Relaxed structures from a DFT study of the reaction PH2C(CH3)3(g) → PHC(CH3)3* + H* (dissociative adsorption) at the two atoms of one dimer (bare Ge and bare Ge) on otherwise H-covered Ge(001)-2×1

They can include metastable forms and reference structures, such as a clean host or a free molecule. Learned potentials proposed many of the starting structures, and made any amorphous part.

A slab (C4Ge112H57P), relaxed in r2SCAN+rVV10 with the first 64 atoms held:
174
Lattice="16.001 0 0 0 16.001 0 0 0 27.5" pbc="T T F"
H 2 0.829 6
H 6 0.829 6
H 10.001 0.829 6
H 14.001 0.829 6
H 2 3.171 6
H 6 3.171 6
H 10.001 3.171 6
H 14.001 3.171 6
H 2 4.829 6
H 6 4.829 6
H 10.001 4.829 6
H 14.001 4.829 6
H 2 7.171 6
H 6 7.171 6
H 10.001 7.171 6
H 14.001 7.171 6
H 2 8.83 6
H 6 8.83 6
H 10.001 8.83 6
H 14.001 8.83 6
H 2 11.172 6
H 6 11.172 6
H 10.001 11.172 6
H 14.001 11.172 6
H 2 12.83 6
H 6 12.83 6
H 10.001 12.83 6
H 14.001 12.83 6
H 2 15.172 6
H 6 15.172 6
H 10.001 15.172 6
H 14.001 15.172 6
Ge 2 2 7
Ge 6 2 7
Ge 10.001 2 7
Ge 14.001 2 7
Ge 2 6 7
Ge 6 6 7
Ge 10.001 6 7
Ge 14.001 6 7
Ge 2 10.001 7
Ge 6 10.001 7
Ge 10.001 10.001 7
Ge 14.001 10.001 7
Ge 2 14.001 7
Ge 6 14.001 7
Ge 10.001 14.001 7
Ge 14.001 14.001 7
Ge 0 2 8.414
Ge 4 2 8.414
Ge 8.001 2 8.414
Ge 12.001 2 8.414
Ge 0 6 8.414
Ge 4 6 8.414
Ge 8.001 6 8.414
Ge 12.001 6 8.414
Ge 0 10.001 8.414
Ge 4 10.001 8.414
Ge 8.001 10.001 8.414
Ge 12.001 10.001 8.414
Ge 0 14.001 8.414
Ge 4 14.001 8.414
Ge 8.001 14.001 8.414
Ge 12.001 14.001 8.414
Ge 4.032 0 9.822
Ge 7.972 0 9.822
Ge 12.038 -0.001 9.819
Ge 15.971 0 9.821
Ge 4.027 4 9.822
Ge 7.974 4.002 9.826
Ge 12.031 4.002 9.825
Ge 15.961 4.003 9.827
Ge 4.026 7.999 9.821
Ge 7.973 8 9.82
Ge 12.034 7.998 9.825
Ge 15.961 8 9.824
Ge 4.029 12.002 9.82
Ge 7.976 12 9.824
Ge 12.039 12.003 9.819
Ge 15.964 12 9.825
Ge 2.001 0.001 11.15
Ge 1.996 4.002 11.15
Ge 1.995 8 11.147
Ge 1.998 12.002 11.147
Ge 10.013 12.003 11.147
Ge 10.007 15.998 11.143
Ge 10.004 4.009 11.161
Ge 10 7.996 11.151
Ge 6.001 -0.001 11.317
Ge 14.005 -0.001 11.319
Ge 5.998 3.996 11.315
Ge 13.993 4.013 11.332
Ge 5.999 7.997 11.309
Ge 14 8.001 11.331
Ge 6 12.006 11.311
Ge 13.997 11.991 11.33
Ge 2 2.002 12.513
Ge 10.015 1.995 12.502
Ge 1.989 6.002 12.515
Ge 10.025 6.009 12.538
Ge 1.992 10.001 12.509
Ge 10.055 10 12.504
Ge 1.999 14.001 12.512
Ge 10.01 14.002 12.51
Ge 6.002 1.998 12.779
Ge 14 2 12.776
Ge 5.987 5.999 12.774
Ge 13.957 6.009 12.808
Ge 5.993 9.999 12.761
Ge 13.964 9.995 12.803
Ge 6.003 14.001 12.78
Ge 13.998 13.999 12.779
Ge 8.129 1.987 14.05
Ge 8.133 10.024 14.003
Ge 0.115 2 14.07
Ge 3.885 1.999 14.071
Ge 11.889 2.004 14.072
Ge 0.098 6.001 14.067
Ge 3.876 5.998 14.073
Ge 8.102 5.972 14.067
Ge 11.87 9.873 14.143
Ge 0.103 10.004 14.062
Ge 3.881 10.006 14.062
Ge 0.116 14.001 14.07
Ge 3.885 14.003 14.069
Ge 8.123 14 14.066
Ge 11.886 13.99 14.077
Ge 11.863 6.131 14.153
Ge 8.927 8.008 15.185
Ge 0.751 0 15.331
Ge 3.247 0 15.332
Ge 11.258 -0.001 15.329
Ge 0.744 4.004 15.33
Ge 3.241 3.998 15.333
Ge 8.794 3.97 15.31
Ge 11.289 4.034 15.303
Ge 0.733 8.004 15.325
Ge 3.228 8.007 15.318
Ge 0.749 11.998 15.329
Ge 3.246 12.003 15.329
Ge 8.781 11.996 15.307
Ge 11.28 11.959 15.306
Ge 8.762 15.999 15.327
Ge 11.439 8.008 15.799
H 8.213 11.976 16.744
H 0.219 -0.001 16.775
H 3.784 0 16.775
H 8.217 0.007 16.767
H 11.782 0.002 16.776
H 8.256 3.915 16.754
H 0.217 3.998 16.777
H 3.781 4.003 16.777
H 11.763 3.98 16.77
H 0.22 8.006 16.776
H 3.757 8.031 16.771
H 6.34 8.905 16.826
H 0.221 11.998 16.775
H 3.79 11.992 16.771
H 11.762 12.009 16.77
H 6.709 5.673 16.904
P 7.624 8.404 17.131
H 5.36 6.55 17.645
C 6.338 6.103 17.836
H 8.167 9.501 17.831
H 9.106 5.994 17.893
C 7.315 7.124 18.427
H 6.203 5.284 18.547
C 8.66 6.477 18.765
H 9.375 7.206 19.152
H 5.768 8.306 19.414
H 8.507 5.712 19.53
C 6.704 7.799 19.656
H 7.388 8.522 20.103
H 6.485 7.034 20.406

A slab (C4Ge112H57P), relaxed in r2SCAN+rVV10 with the first 64 atoms held:
174
Lattice="16.001 0 0 0 16.001 0 0 0 27.5" pbc="T T F"
H 2 0.829 6
H 6 0.829 6
H 10.001 0.829 6
H 14.001 0.829 6
H 2 3.171 6
H 6 3.171 6
H 10.001 3.171 6
H 14.001 3.171 6
H 2 4.829 6
H 6 4.829 6
H 10.001 4.829 6
H 14.001 4.829 6
H 2 7.171 6
H 6 7.171 6
H 10.001 7.171 6
H 14.001 7.171 6
H 2 8.83 6
H 6 8.83 6
H 10.001 8.83 6
H 14.001 8.83 6
H 2 11.172 6
H 6 11.172 6
H 10.001 11.172 6
H 14.001 11.172 6
H 2 12.83 6
H 6 12.83 6
H 10.001 12.83 6
H 14.001 12.83 6
H 2 15.172 6
H 6 15.172 6
H 10.001 15.172 6
H 14.001 15.172 6
Ge 2 2 7
Ge 6 2 7
Ge 10.001 2 7
Ge 14.001 2 7
Ge 2 6 7
Ge 6 6 7
Ge 10.001 6 7
Ge 14.001 6 7
Ge 2 10.001 7
Ge 6 10.001 7
Ge 10.001 10.001 7
Ge 14.001 10.001 7
Ge 2 14.001 7
Ge 6 14.001 7
Ge 10.001 14.001 7
Ge 14.001 14.001 7
Ge 0 2 8.414
Ge 4 2 8.414
Ge 8.001 2 8.414
Ge 12.001 2 8.414
Ge 0 6 8.414
Ge 4 6 8.414
Ge 8.001 6 8.414
Ge 12.001 6 8.414
Ge 0 10.001 8.414
Ge 4 10.001 8.414
Ge 8.001 10.001 8.414
Ge 12.001 10.001 8.414
Ge 0 14.001 8.414
Ge 4 14.001 8.414
Ge 8.001 14.001 8.414
Ge 12.001 14.001 8.414
Ge 4.03 0 9.821
Ge 7.968 0 9.821
Ge 12.029 0 9.824
Ge 15.967 0 9.825
Ge 4.035 3.999 9.82
Ge 7.97 3.999 9.819
Ge 12.029 4.001 9.825
Ge 15.968 4.001 9.823
Ge 4.037 8 9.82
Ge 7.97 8.001 9.825
Ge 12.027 8 9.822
Ge 15.971 8.001 9.824
Ge 4.035 12.001 9.82
Ge 7.97 12.003 9.819
Ge 12.029 12 9.825
Ge 15.968 12.001 9.823
Ge 1.999 0 11.15
Ge 2.002 3.997 11.144
Ge 2.004 8 11.146
Ge 2.002 12.003 11.144
Ge 9.998 0 11.151
Ge 9.997 4.002 11.153
Ge 10.003 8.001 11.156
Ge 9.998 11.999 11.153
Ge 5.998 0 11.317
Ge 13.997 0 11.325
Ge 6.004 4.002 11.314
Ge 13.999 4.001 11.325
Ge 6 8.001 11.321
Ge 13.998 8 11.319
Ge 6.004 11.999 11.314
Ge 13.999 12 11.325
Ge 2 2.001 12.513
Ge 9.993 2.001 12.513
Ge 2.01 5.997 12.506
Ge 9.971 6.001 12.523
Ge 2.011 10.003 12.505
Ge 9.971 10.001 12.522
Ge 2 14 12.513
Ge 9.993 14.001 12.513
Ge 6.002 2 12.773
Ge 13.997 2.002 12.79
Ge 6.034 5.994 12.775
Ge 14.007 6.007 12.789
Ge 6.034 10.007 12.775
Ge 14.007 9.994 12.789
Ge 6.002 14.001 12.773
Ge 13.996 13.999 12.79
Ge 3.91 5.99 14.044
Ge 3.91 10.01 14.044
Ge 0.118 2.001 14.075
Ge 3.887 1.999 14.067
Ge 8.111 2.008 14.073
Ge 11.874 1.999 14.076
Ge 0.133 6 14.072
Ge 11.875 5.973 14.071
Ge 8.115 6.111 14.113
Ge 8.115 9.891 14.113
Ge 0.133 10 14.072
Ge 11.875 10.028 14.071
Ge 0.118 14 14.075
Ge 3.887 14 14.067
Ge 8.111 13.993 14.073
Ge 11.874 14.002 14.076
Ge 10.996 8.001 15.162
Ge 0.758 0 15.333
Ge 3.253 0 15.328
Ge 8.737 0 15.329
Ge 11.233 0 15.336
Ge 0.765 4 15.333
Ge 3.262 4.005 15.324
Ge 8.703 4.04 15.304
Ge 11.202 3.99 15.336
Ge 0.827 8 15.304
Ge 3.309 8 15.293
Ge 0.766 12 15.332
Ge 3.262 11.995 15.325
Ge 8.703 11.961 15.304
Ge 11.201 12.011 15.336
Ge 8.486 8.001 15.721
H 14.033 6.711 16.649
H 14.041 9.288 16.643
H 3.823 8 16.744
H 0.223 -0.001 16.778
H 3.788 0 16.771
H 8.207 0 16.774
H 11.771 0 16.779
H 0.229 4.009 16.779
H 3.796 4.008 16.768
H 8.207 3.998 16.764
H 11.748 4.001 16.78
H 0.372 7.999 16.772
H 0.229 11.991 16.778
H 3.796 11.994 16.769
H 8.207 12.002 16.764
H 11.748 12 16.781
P 11.539 8.005 17.466
C 13.933 6.735 17.737
C 13.935 9.273 17.73
H 13.397 10.174 18.035
H 13.397 5.836 18.052
H 10.879 6.923 18.084
H 10.881 9.092 18.077
H 14.937 6.696 18.163
C 13.226 8.005 18.214
H 14.937 9.315 18.161
C 13.092 8.01 19.738
H 12.564 7.126 20.1
H 12.569 8.899 20.095
H 14.092 8.008 20.182

A slab (C4Ge112H57P), relaxed in r2SCAN+rVV10 with the first 64 atoms held:
174
Lattice="16.001 0 0 0 16.001 0 0 0 27.5" pbc="T T F"
H 2 0.829 6
H 6 0.829 6
H 10.001 0.829 6
H 14.001 0.829 6
H 2 3.171 6
H 6 3.171 6
H 10.001 3.171 6
H 14.001 3.171 6
H 2 4.829 6
H 6 4.829 6
H 10.001 4.829 6
H 14.001 4.829 6
H 2 7.171 6
H 6 7.171 6
H 10.001 7.171 6
H 14.001 7.171 6
H 2 8.83 6
H 6 8.83 6
H 10.001 8.83 6
H 14.001 8.83 6
H 2 11.172 6
H 6 11.172 6
H 10.001 11.172 6
H 14.001 11.172 6
H 2 12.83 6
H 6 12.83 6
H 10.001 12.83 6
H 14.001 12.83 6
H 2 15.172 6
H 6 15.172 6
H 10.001 15.172 6
H 14.001 15.172 6
Ge 2 2 7
Ge 6 2 7
Ge 10.001 2 7
Ge 14.001 2 7
Ge 2 6 7
Ge 6 6 7
Ge 10.001 6 7
Ge 14.001 6 7
Ge 2 10.001 7
Ge 6 10.001 7
Ge 10.001 10.001 7
Ge 14.001 10.001 7
Ge 2 14.001 7
Ge 6 14.001 7
Ge 10.001 14.001 7
Ge 14.001 14.001 7
Ge 0 2 8.414
Ge 4 2 8.414
Ge 8.001 2 8.414
Ge 12.001 2 8.414
Ge 0 6 8.414
Ge 4 6 8.414
Ge 8.001 6 8.414
Ge 12.001 6 8.414
Ge 0 10.001 8.414
Ge 4 10.001 8.414
Ge 8.001 10.001 8.414
Ge 12.001 10.001 8.414
Ge 0 14.001 8.414
Ge 4 14.001 8.414
Ge 8.001 14.001 8.414
Ge 12.001 14.001 8.414
Ge 4.031 0 9.823
Ge 7.972 0 9.823
Ge 12.034 0 9.823
Ge 15.968 0 9.823
Ge 4.028 3.999 9.82
Ge 7.976 4.001 9.824
Ge 12.037 3.999 9.821
Ge 15.963 4.002 9.826
Ge 4.025 8.001 9.819
Ge 7.973 8.001 9.818
Ge 12.038 8.001 9.822
Ge 15.962 8.001 9.824
Ge 4.027 12.001 9.82
Ge 7.975 12 9.824
Ge 12.036 12.002 9.822
Ge 15.962 12 9.826
Ge 1.997 4 11.148
Ge 1.995 8.001 11.146
Ge 10.004 8.001 11.142
Ge 1.997 12.001 11.148
Ge 1.999 0.001 11.15
Ge 10.004 0 11.152
Ge 10.01 4.001 11.151
Ge 10.009 12 11.152
Ge 6.002 0 11.319
Ge 14.001 0 11.324
Ge 5.999 3.994 11.311
Ge 13.996 4.011 11.332
Ge 5.998 8.001 11.304
Ge 14.001 8.001 11.332
Ge 5.999 12.006 11.311
Ge 13.996 11.99 11.332
Ge 1.999 2.002 12.514
Ge 10.007 2.001 12.514
Ge 1.992 6.001 12.511
Ge 10.043 6.005 12.509
Ge 1.991 10 12.511
Ge 10.041 9.995 12.51
Ge 1.998 14 12.513
Ge 10.008 14 12.514
Ge 6.002 2.001 12.782
Ge 13.997 2.002 12.783
Ge 5.991 6.001 12.759
Ge 13.964 6.007 12.805
Ge 5.991 10 12.761
Ge 13.963 9.994 12.807
Ge 6.001 14.001 12.781
Ge 13.995 13.998 12.783
Ge 8.123 5.979 14.016
Ge 8.121 10.019 14.019
Ge 0.115 2.003 14.073
Ge 3.884 2.001 14.072
Ge 8.12 2 14.07
Ge 11.884 2.011 14.081
Ge 0.104 6.001 14.066
Ge 3.882 6 14.063
Ge 11.864 6.127 14.142
Ge 11.862 9.874 14.142
Ge 0.104 10.001 14.066
Ge 3.881 10.002 14.063
Ge 0.115 14 14.072
Ge 3.884 14.002 14.069
Ge 8.12 14.001 14.068
Ge 11.882 13.988 14.083
Ge 8.915 7.998 15.18
Ge 0.751 0 15.331
Ge 3.247 0 15.332
Ge 8.757 -0.001 15.331
Ge 11.254 0 15.332
Ge 0.752 4.006 15.331
Ge 3.249 4.003 15.33
Ge 8.776 4.006 15.313
Ge 11.274 4.044 15.31
Ge 0.743 8.001 15.328
Ge 3.239 8.001 15.32
Ge 0.751 11.997 15.33
Ge 3.249 12 15.328
Ge 8.769 11.995 15.313
Ge 11.269 11.957 15.312
Ge 11.441 8 15.786
H 8.2 11.979 16.748
H 0.221 -0.001 16.777
H 3.784 0 16.775
H 11.776 0.001 16.781
H 0.225 4.003 16.778
H 3.794 4.02 16.773
H 8.207 4.038 16.75
H 11.755 4.002 16.775
H 0.229 8 16.779
H 3.78 8 16.769
H 0.225 11.998 16.777
H 3.792 11.992 16.771
H 11.746 11.996 16.779
H 8.216 15.999 16.773
H 6.527 9.039 17.023
H 6.63 6.872 17.129
P 7.48 7.999 17.085
H 9.788 9.443 18.144
H 9.924 6.903 18.285
H 8.34 10.293 18.718
C 8.178 8.115 18.791
H 8.552 5.963 18.906
C 8.975 9.419 18.874
C 9.095 6.906 18.997
H 6.355 8.957 19.647
H 6.441 7.19 19.737
C 7.026 8.109 19.797
H 9.419 9.5 19.87
H 9.52 6.956 20.002
H 7.438 8.182 20.807
